Relaxed structures: In0.1875Al0.3125Ga0.5As/In0.75Ga0.25As0.1875P0.8125 on InP(001)

Each layer is strained to the substrate's lattice, and an alloy is one quasirandom cell.

A superlattice of the two layers (Al8As28Ga18In22P20), relaxed in r2SCAN:
96
Lattice="8.3226 0 0 0 8.3226 0 0 0 33.962" pbc="T T T"
Ga 4.177 4.166 0.731
Al 8.31 4.165 0.729
Al 4.167 8.317 0.705
In 8.32 8.316 0.698
As 2.096 4.177 2.073
As 6.228 4.165 2.108
As 2.179 8.308 2.158
As 6.148 8.316 2.175
Ga 2.115 2.111 3.45
Ga 6.205 2.105 3.494
Al 2.113 6.214 3.495
Ga 6.205 6.214 3.512
As 0.021 2.163 4.774
As 0.005 6.151 4.813
As 4.137 2.089 4.882
As 4.155 6.236 4.92
Ga 0.021 4.138 6.246
In 0.029 0.013 6.27
Ga 4.143 0.02 6.279
Ga 4.144 4.144 6.262
As 6.234 4.071 7.583
As 6.151 0.098 7.687
As 2.094 4.16 7.673
As 2.181 8.321 7.782
Al 2.11 2.109 9.085
Ga 6.2 2.117 9.081
Al 2.119 6.212 9.094
In 6.206 6.215 9.095
As 8.32 2.166 10.395
As 4.154 2.091 10.516
As 0.102 6.157 10.486
As 4.061 6.242 10.608
In 0.017 0.026 11.929
Al 4.143 0.024 11.945
Al 0.019 4.139 11.871
Ga 4.141 4.143 11.915
As 6.247 4.158 13.223
As 2.072 4.141 13.28
As 2.177 0.021 13.432
As 6.148 0.004 13.388
Ga 2.096 2.135 14.73
Ga 6.223 2.144 14.679
Al 2.096 6.191 14.691
Ga 6.222 6.179 14.673
As 8.305 2.181 16.036
As 8.315 6.138 16.008
As 4.176 2.191 16.085
As 4.165 6.127 16.058
Ga 4.168 4.167 17.54
Ga 8.316 4.169 17.5
In 4.204 8.313 17.529
In 8.278 8.313 17.477
P 2.068 4.165 18.797
P 6.254 4.172 18.804
As 2.054 8.313 19.005
P 6.267 8.305 19.007
In 6.268 2.135 20.361
In 2.051 2.179 20.417
In 2.053 6.136 20.436
In 6.268 6.18 20.409
P 4.178 2.097 21.81
P 8.3 2.197 21.911
P 4.163 6.226 21.858
P 8.321 6.123 21.957
In 4.176 0.021 23.298
In 8.305 0.018 23.307
In 4.19 4.142 23.301
Ga 8.283 4.139 23.295
As 1.98 4.067 24.734
P 6.343 4.157 24.654
P 6.24 8.319 24.794
As 2.079 0.107 24.889
In 6.263 2.136 26.189
In 6.267 6.18 26.192
Ga 2.058 2.15 26.28
In 2.061 6.19 26.268
P 0.076 2.188 27.636
P 4.084 2.201 27.583
P 4.185 6.128 27.669
P 8.302 6.139 27.725
In 4.186 0.024 28.981
In 8.298 0.024 29.027
Ga 0.01 4.144 29.031
Ga 4.154 4.144 28.99
P 6.224 4.131 30.278
P 2.102 4.155 30.301
As 2.093 0.001 30.524
P 6.23 0.017 30.487
In 6.216 6.172 31.842
In 6.215 2.141 31.886
In 2.107 2.189 31.93
In 2.107 6.129 31.921
P 8.301 6.11 33.327
P 4.175 2.102 33.437
P 8.31 2.208 33.351
P 4.184 6.218 33.414
